Relaxed structures: C2/m Y2Si2O7(110) on R-3c Al6Ge5(11-20)

3 cells of Y2Si2O7(110) on 1 of Al6Ge5(11-20), with [1-1-2] along [1-10-1]; the film is strained by −0.5% and −2.9% in the plane and +1.6% along its normal. The learned potential PET-MAD placed the film on the substrate, for up to three pairs of terminations. DFT then relaxed up to 6 Å on each side of the interface, with the rest of the substrate held and the rest of the film rigid, and the same atoms of each slab alone.

The interface (48 Al, 40 Ge, 84 O, 24 Si and 24 Y atoms), relaxed in r2SCAN+rVV10:
220
Lattice="7.6489 0 0 -1.7556 10.025 0 0 0 57.6" pbc="T T F"
Ge 3.507 6.195 7.047
Al 3.373 0.942 7.141
Al 5.982 6.365 7.116
Al 2.864 8.685 7.127
Ge 5.341 8.855 7.065
Al -0.418 4.093 7.162
Ge 1.471 2.509 7.363
Al 0.965 0.317 8.577
Al 2 4.702 8.568
Ge 0.09 6.367 9.005
Ge 1.108 8.665 9.005
Ge 4.68 1.462 9.215
Ge 5.925 3.559 9.231
Al 4.378 5.507 9.463
Al 4.475 9.548 9.483
Al 2.904 1.735 10.94
Al 0.06 3.284 10.948
Ge 4.42 7.52 10.963
Ge 0.587 0.721 11.096
Ge 2.373 4.296 11.086
Al -0.961 6.26 11.336
Al 2.149 8.774 11.337
Al 2.833 6.305 12.527
Al 6.007 8.732 12.527
Ge 4.457 0.752 12.823
Ge 6.139 4.26 12.823
Al 6.797 1.727 13.021
Al 3.799 3.286 13.021
Ge 0.596 7.519 13.106
Al 0.374 5.299 14.326
Al 0.817 9.738 14.326
Ge 0.844 1.436 14.821
Ge 2.102 3.576 14.821
Ge 3.791 6.449 14.821
Ge 5.049 8.589 14.821
Al 5.076 0.286 15.315
Al 5.519 4.726 15.315
Ge 5.298 2.506 16.535
Al 2.094 6.739 16.62
Al -0.903 8.298 16.62
Ge -0.246 5.765 16.819
Ge 1.437 9.273 16.819
Al -0.114 1.293 17.114
Al 3.06 3.72 17.114
Al 3.711 1.293 18.237
Al 6.885 3.72 18.237
Ge 3.579 5.765 18.533
Ge 5.261 9.273 18.533
Al 5.919 6.739 18.732
Al 2.921 8.298 18.732
Ge 1.473 2.506 18.816
Al 1.252 0.286 20.036
Al 1.695 4.726 20.036
Ge 4.669 1.436 20.531
Ge 5.927 3.576 20.531
Ge -0.033 6.449 20.531
Ge 1.225 8.589 20.531
Al 4.199 5.299 21.026
Al 4.642 9.738 21.026
Ge 4.42 7.519 22.246
Al 2.972 1.727 22.33
Al -0.025 3.286 22.33
Ge 0.632 0.752 22.529
Ge 2.315 4.26 22.529
Al -0.992 6.305 22.825
Al 2.183 8.732 22.825
Al 2.826 6.275 24.071
Al 5.911 8.771 24.052
Ge 4.443 0.7 24.218
Ge 6.106 4.276 24.159
Al 3.865 3.203 24.411
Ge 0.57 7.627 24.43
Al 6.764 1.752 24.458
Al 0.418 5.356 25.458
Al 0.625 9.785 25.792
Ge 1.996 3.53 25.944
Ge 0.696 1.494 26.396
Ge 3.862 6.467 26.447
Ge 5.066 8.714 26.557
Al 4.877 0.354 26.681
Al 5.707 4.714 26.671
Ge 4.979 2.614 27.745
Al 3.138 4.302 27.931
Ge 0.069 5.534 27.883
Al -0.685 7.911 27.985
Al 2.031 7.055 28.06
Ge 1.353 9.455 28.221
Al 6.949 1.195 28.555
O 2.541 4.231 29.711
O -1.151 7.878 29.768
O 0.602 0.532 29.915
Y 2.304 1.963 29.868
O 2.664 6.817 29.854
O 5.754 0.918 29.969
Y 6.478 5.593 30.366
Y 3.202 8.926 30.4
O 5.906 3.603 30.601
Si 2.285 5.485 30.732
Si -1.144 9.155 30.774
Si 5.425 2.151 31.002
O 3.838 2.017 31.387
O 0.805 5.583 31.396
O 5.118 8.943 31.566
O 0.094 9.058 31.832
O 3.34 5.394 31.96
O 1.243 2.451 32.332
O 6.172 1.757 32.398
O 2.616 9.155 32.435
O 5.859 6.002 32.497
Si 1.147 9.062 33.115
Si -0.124 2.278 33.196
Si 4.406 5.71 33.177
Y 3.222 2.448 33.57
Y 0.148 5.737 33.626
Y 4.611 9.21 33.68
O 2.646 0.347 34.009
O -0.48 3.644 33.996
O 3.965 7.024 34.003
O 1.048 7.721 34.021
O 4.315 4.365 34.083
O -0.13 1.012 34.221
O 4.755 1.938 35.343
O 1.62 5.279 35.343
O 6.134 8.621 35.343
O 1.839 2.635 35.354
O 6.353 5.977 35.354
O 3.218 9.319 35.354
Y 1.243 0.53 35.783
Y 5.757 3.871 35.783
Y 2.623 7.213 35.783
Si 4.644 0.595 36.25
Si 1.51 3.937 36.25
Si 6.024 7.278 36.25
O 3.197 0.448 36.969
O 0.062 3.79 36.969
O 4.576 7.131 36.969
O 5.751 0.687 37.445
O 2.616 4.029 37.445
O -0.519 7.37 37.445
O 0.657 0.929 37.915
O 5.171 4.271 37.915
O 2.036 7.613 37.915
Si 6.86 0.782 38.637
Si 3.725 4.124 38.637
Si 0.59 7.466 38.637
Y 2.611 0.848 39.102
Y -0.523 4.189 39.102
Y 3.991 7.531 39.102
O 6.531 2.085 39.532
O 3.613 2.782 39.544
O 3.396 5.426 39.532
O 0.478 6.124 39.544
O 0.261 8.768 39.532
O 4.992 9.466 39.544
O 4.091 0.373 40.811
O 1.175 1.071 40.821
O 0.956 3.714 40.811
O 5.689 4.412 40.821
O 5.47 7.056 40.811
O 2.554 7.754 40.821
Y 5.093 2.306 41.25
Y 1.958 5.648 41.25
Y -1.176 8.99 41.25
Si 0.845 2.372 41.717
Si 5.359 5.713 41.717
Si 2.225 9.055 41.717
O 7.047 2.225 42.437
O 3.912 5.567 42.437
O 0.777 8.908 42.437
O 1.952 2.464 42.912
O 6.466 5.805 42.912
O 3.331 9.147 42.912
O 4.507 2.706 43.383
O 1.372 6.048 43.383
O 5.886 9.39 43.383
Si 3.061 2.559 44.105
Si -0.074 5.901 44.105
Si 4.44 9.243 44.105
Y 6.461 2.624 44.569
Y 3.327 5.966 44.569
Y 0.192 9.308 44.569
O 5.867 0.52 44.999
O 2.949 1.218 45.011
O 2.732 3.862 44.999
O -0.186 4.559 45.011
O -0.403 7.203 44.999
O 4.328 7.901 45.011
O 0.291 2.117 46.195
O 4.805 5.458 46.195
O 1.67 8.8 46.195
O 5.103 2.83 46.382
O 1.968 6.171 46.382
O -1.167 9.513 46.382
Y 4.436 0.7 46.704
Y 1.301 4.042 46.704
Y 5.815 7.383 46.704
Si 0.247 0.841 47.2
Si 4.761 4.183 47.2
Si 1.626 7.524 47.2
O 6.439 0.631 47.913
O 3.304 3.973 47.913
O 0.169 7.315 47.913
O 1.359 1.189 48.342
O 5.873 4.531 48.342
O 2.738 7.872 48.342
O 3.842 0.697 48.853
O 0.707 4.038 48.853
O 5.221 7.38 48.853
Si 2.376 0.855 49.607
Si 6.891 4.196 49.607
Si 3.756 7.538 49.607
Y 5.7 0.846 49.936
Y 2.566 4.188 49.936
Y -0.569 7.53 49.936
O 6.375 2.848 50.313
O 3.24 6.189 50.313
O 0.106 9.531 50.313
O 2.605 2.135 50.57
O -0.529 5.476 50.57
O 3.985 8.818 50.57

The strained slab of C2/m Y2Si2O7(110) alone (84 O, 24 Si and 24 Y atoms), relaxed in r2SCAN+rVV10:
132
Lattice="7.6489 0 0 -1.7556 10.025 0 0 0 34.56" pbc="T T F"
O 5.101 1.042 6.905
O 1.967 4.383 6.905
O -1.168 7.724 6.905
O 1.345 0.316 7.166
O 5.859 3.658 7.166
O 2.724 7 7.166
Y 1.999 2.328 7.511
Y 6.513 5.67 7.511
Y 3.378 9.011 7.511
Si 5.324 2.318 7.87
Si 2.189 5.659 7.869
Si -0.946 9.001 7.869
O 3.851 2.495 8.602
O 0.716 5.837 8.602
O 5.23 9.179 8.602
O 6.316 1.976 9.152
O 3.181 5.318 9.152
O 0.046 8.66 9.151
O 1.257 2.545 9.536
O 5.771 5.887 9.536
O 2.636 9.229 9.536
Si -0.193 2.338 10.265
Si 4.321 5.68 10.265
Si 1.186 9.022 10.265
Y 3.271 2.485 10.754
Y 0.136 5.827 10.754
Y 4.65 9.168 10.754
O 2.606 0.356 11.076
O -0.528 3.697 11.076
O 3.986 7.039 11.076
O 7.422 1.063 11.272
O 4.287 4.404 11.272
O 1.152 7.746 11.272
O 4.76 1.963 12.449
O 1.625 5.304 12.449
O -1.509 8.646 12.449
O 1.844 2.66 12.46
O 6.358 6.002 12.46
O 3.223 9.344 12.46
Y 1.248 0.555 12.888
Y 5.763 3.896 12.888
Y 2.628 7.238 12.888
Si 4.649 0.62 13.356
Si 1.515 3.962 13.356
Si 6.029 7.303 13.356
O 3.202 0.473 14.075
O 0.067 3.815 14.075
O 4.581 7.157 14.075
O 5.756 0.712 14.551
O 2.621 4.054 14.551
O -0.514 7.395 14.551
O 0.662 0.955 15.021
O 5.176 4.296 15.021
O 2.041 7.638 15.021
Si 6.865 0.808 15.743
Si 3.73 4.149 15.743
Si 0.595 7.491 15.743
Y 2.616 0.873 16.208
Y -0.518 4.214 16.208
Y 3.996 7.556 16.208
O 6.536 2.11 16.638
O 3.618 2.807 16.65
O 3.401 5.452 16.638
O 0.483 6.149 16.65
O 0.266 8.793 16.638
O 4.997 9.491 16.65
O 4.096 0.398 17.917
O 1.18 1.096 17.927
O 0.961 3.739 17.917
O 5.694 4.437 17.927
O 5.475 7.081 17.917
O 2.559 7.779 17.927
Y 5.098 2.332 18.356
Y 1.964 5.673 18.356
Y -1.171 9.015 18.356
Si 0.851 2.397 18.823
Si 5.364 5.738 18.823
Si 2.23 9.08 18.823
O 7.052 2.25 19.542
O 3.917 5.592 19.542
O 0.782 8.933 19.542
O 1.957 2.489 20.018
O 6.471 5.83 20.018
O 3.336 9.172 20.018
O 4.512 2.731 20.489
O 1.377 6.073 20.489
O 5.891 9.415 20.489
Si 3.066 2.584 21.211
Si -0.069 5.926 21.211
Si 4.445 9.268 21.211
Y 6.466 2.65 21.675
Y 3.332 5.991 21.675
Y 0.197 9.333 21.675
O 5.872 0.545 22.105
O 2.954 1.243 22.117
O 2.737 3.887 22.105
O -0.181 4.584 22.117
O -0.398 7.228 22.105
O 4.333 7.926 22.117
O 0.296 2.142 23.301
O 4.81 5.483 23.301
O 1.675 8.825 23.301
O 5.108 2.855 23.488
O 1.973 6.196 23.488
O -1.162 9.538 23.488
Y 4.441 0.725 23.81
Y 1.306 4.067 23.81
Y 5.82 7.409 23.81
Si 0.252 0.866 24.305
Si 4.766 4.208 24.305
Si 1.631 7.549 24.305
O 6.444 0.656 25.019
O 3.309 3.998 25.019
O 0.174 7.34 25.019
O 1.364 1.214 25.448
O 5.878 4.556 25.448
O 2.743 7.897 25.448
O 3.847 0.722 25.959
O 0.712 4.063 25.959
O 5.226 7.405 25.959
Si 2.382 0.88 26.712
Si 6.896 4.221 26.712
Si 3.761 7.563 26.712
Y 5.706 0.871 27.041
Y 2.571 4.213 27.041
Y -0.564 7.555 27.041
O 6.38 2.873 27.419
O 3.246 6.214 27.419
O 0.111 9.556 27.419
O 2.61 2.16 27.676
O -0.524 5.501 27.676
O 3.99 8.843 27.676

The interface (48 Al, 40 Ge, 84 O, 24 Si and 24 Y atoms), relaxed in r2SCAN+rVV10:
220
Lattice="7.6489 0 0 -1.7556 10.025 0 0 0 60.48" pbc="T T F"
Ge 5.24 8.697 7.561
Ge 4.097 6.695 8.337
Al 5.539 4.713 8.771
Al 3.693 9.857 9.17
Ge 5.39 2.382 9.647
Al -0.991 8.163 9.572
Al 2.056 6.769 9.732
Ge 1.326 9.298 9.806
Ge -0.14 5.656 9.902
Al 0.09 1.116 10.229
Al 3.353 3.733 10.556
Al 3.72 1.159 11.383
Al 6.856 3.667 11.362
Ge 3.6 5.905 11.719
Ge 5.247 9.157 11.68
Al 6.025 6.65 11.795
Al 2.797 8.413 11.794
Ge 1.504 2.514 11.895
Al 1.244 0.283 13.164
Al 1.704 4.745 13.185
Ge 4.669 1.436 13.681
Ge 5.927 3.576 13.681
Ge -0.033 6.449 13.681
Ge 1.225 8.589 13.681
Al 4.199 5.299 14.175
Al 4.642 9.738 14.175
Ge 4.42 7.519 15.395
Al 2.972 1.727 15.48
Al -0.025 3.286 15.48
Ge 0.632 0.752 15.678
Ge 2.315 4.26 15.678
Al -0.992 6.305 15.974
Al 2.183 8.732 15.974
Al 2.833 6.305 17.097
Al 6.007 8.732 17.097
Ge 4.457 0.752 17.393
Ge 6.139 4.26 17.393
Al 6.797 1.727 17.592
Al 3.799 3.286 17.592
Ge 0.596 7.519 17.676
Al 0.374 5.299 18.896
Al 0.817 9.738 18.896
Ge 0.844 1.436 19.391
Ge 2.102 3.576 19.391
Ge 3.791 6.449 19.391
Ge 5.049 8.589 19.391
Al 5.076 0.286 19.886
Al 5.519 4.726 19.886
Ge 5.298 2.506 21.105
Al 2.094 6.739 21.19
Al -0.903 8.298 21.19
Ge -0.246 5.765 21.389
Ge 1.437 9.273 21.389
Al -0.114 1.293 21.685
Al 3.06 3.72 21.685
Al 3.711 1.293 22.808
Al 6.885 3.72 22.808
Ge 3.579 5.765 23.104
Ge 5.261 9.273 23.104
Al 5.919 6.739 23.302
Al 2.921 8.298 23.302
Ge 1.473 2.506 23.387
Al 1.252 0.286 24.607
Al 1.695 4.726 24.607
Ge 4.669 1.436 25.102
Ge 5.927 3.576 25.102
Ge -0.033 6.449 25.102
Ge 1.225 8.589 25.102
Al 4.218 5.345 25.614
Al 4.6 9.662 25.679
Al 3.02 1.615 26.93
Al -0.033 3.34 26.871
Ge 2.342 4.182 26.954
Ge 0.645 0.789 27.085
Ge 4.297 7.457 27.135
Al -1.005 6.39 27.429
Al 2.041 8.717 27.512
Al 2.428 6.005 28.621
Al 5.819 8.922 28.667
Al 3.921 3.322 28.845
Ge 6.186 4.332 28.799
Ge 4.582 0.745 28.878
Al 6.802 1.797 28.925
Ge 0.418 7.677 29.357
Ge 1.324 1.901 30.04
Al 0.169 5.283 30.345
Al 1.057 9.986 30.353
Ge 2.343 4.099 30.608
O 0.031 5.559 32.142
O 1.162 9.693 32.14
O 4.414 6.303 32.257
O 6.642 3.147 32.352
Y 6.999 0.976 32.608
O 4.68 8.965 32.596
O 3.835 2.074 32.739
Y 4.38 4.188 32.707
Y 0.699 7.6 32.685
Si -0.324 4.339 33.202
Si 4.172 7.56 33.198
Si 2.919 0.897 33.265
O 1.338 1.054 33.677
O 2.572 7.576 33.67
O 0.936 3.991 34.142
O 6.1 4.835 34.108
O 3.632 0.359 34.659
O 6.352 1.115 34.738
O 3.43 4.462 34.742
O 4.853 7.389 34.716
O -0.049 7.73 34.676
Si 1.959 4.287 35.407
Si 4.952 0.889 35.553
Si 6.234 7.617 35.575
Y 0.79 1.062 35.942
Y 2.187 7.758 35.933
Y 5.306 4.434 36.06
O 1.526 5.623 36.227
O 4.64 2.265 36.332
O 1.828 2.989 36.388
O -1.561 9.015 36.37
O 6.275 6.381 36.623
O 3.228 9.641 36.554
O 2.294 0.554 37.682
O 7.027 1.252 37.693
O 6.808 3.896 37.682
O 3.892 4.594 37.693
O 3.673 7.238 37.682
O 0.757 7.936 37.693
Y 3.296 2.488 38.122
Y 0.162 5.83 38.122
Y 4.676 9.171 38.122
Si 6.698 2.554 38.589
Si 3.563 5.895 38.589
Si 0.428 9.237 38.589
O 5.25 2.407 39.308
O 2.115 5.748 39.308
O -1.02 9.09 39.308
O 0.155 2.646 39.784
O 4.669 5.987 39.784
O 1.534 9.329 39.784
O 2.71 2.888 40.254
O -0.425 6.23 40.254
O 4.089 9.571 40.254
Si 1.264 2.741 40.976
Si 5.778 6.083 40.976
Si 2.643 9.425 40.976
Y 4.665 2.806 41.441
Y 1.53 6.148 41.441
Y -1.605 9.49 41.441
O 4.07 0.702 41.871
O 1.152 1.399 41.883
O 0.935 4.043 41.871
O 5.666 4.741 41.883
O 5.449 7.385 41.871
O 2.531 8.083 41.883
O 6.144 2.331 43.15
O 3.009 5.673 43.15
O -0.126 9.015 43.15
O 3.228 3.029 43.16
O 0.093 6.371 43.16
O 4.607 9.713 43.16
Y 2.632 0.923 43.589
Y -0.503 4.265 43.589
Y 4.011 7.607 43.589
Si 6.033 0.989 44.056
Si 2.899 4.33 44.056
Si -0.236 7.672 44.056
O 4.586 0.842 44.776
O 1.451 4.184 44.776
O 5.965 7.525 44.776
O 7.139 1.081 45.251
O 4.005 4.422 45.251
O 0.87 7.764 45.251
O 2.046 1.323 45.722
O 6.56 4.665 45.722
O 3.425 8.007 45.722
Si 0.6 1.176 46.444
Si 5.114 4.518 46.444
Si 1.979 7.86 46.444
Y 4 1.241 46.908
Y 0.866 4.583 46.908
Y 5.38 7.925 46.908
O 0.271 2.479 47.339
O 4.785 5.82 47.339
O 1.65 9.162 47.339
O 5.002 3.176 47.35
O 1.867 6.518 47.35
O -1.268 9.859 47.35
O 5.479 0.734 48.534
O 2.344 4.075 48.534
O -0.791 7.417 48.534
O 2.642 1.447 48.721
O -0.493 4.788 48.721
O 4.021 8.13 48.721
Y 6.489 2.659 49.043
Y 3.354 6 49.043
Y 0.219 9.342 49.043
Si 2.3 2.8 49.539
Si -0.835 6.141 49.539
Si 3.679 9.483 49.539
O 0.843 2.59 50.253
O 5.357 5.932 50.253
O 2.222 9.273 50.253
O 3.412 3.148 50.681
O 0.277 6.489 50.681
O 4.791 9.831 50.681
O 5.895 2.655 51.192
O 2.76 5.997 51.192
O -0.375 9.338 51.192
Si 4.429 2.813 51.946
Si 1.295 6.155 51.946
Si 5.809 9.497 51.946
Y 0.105 2.805 52.275
Y 4.619 6.147 52.275
Y 1.484 9.488 52.275
O 3.914 1.464 52.652
O 0.779 4.806 52.652
O 5.294 8.148 52.652
O 0.144 0.751 52.909
O 4.658 4.093 52.909
O 1.524 7.435 52.909
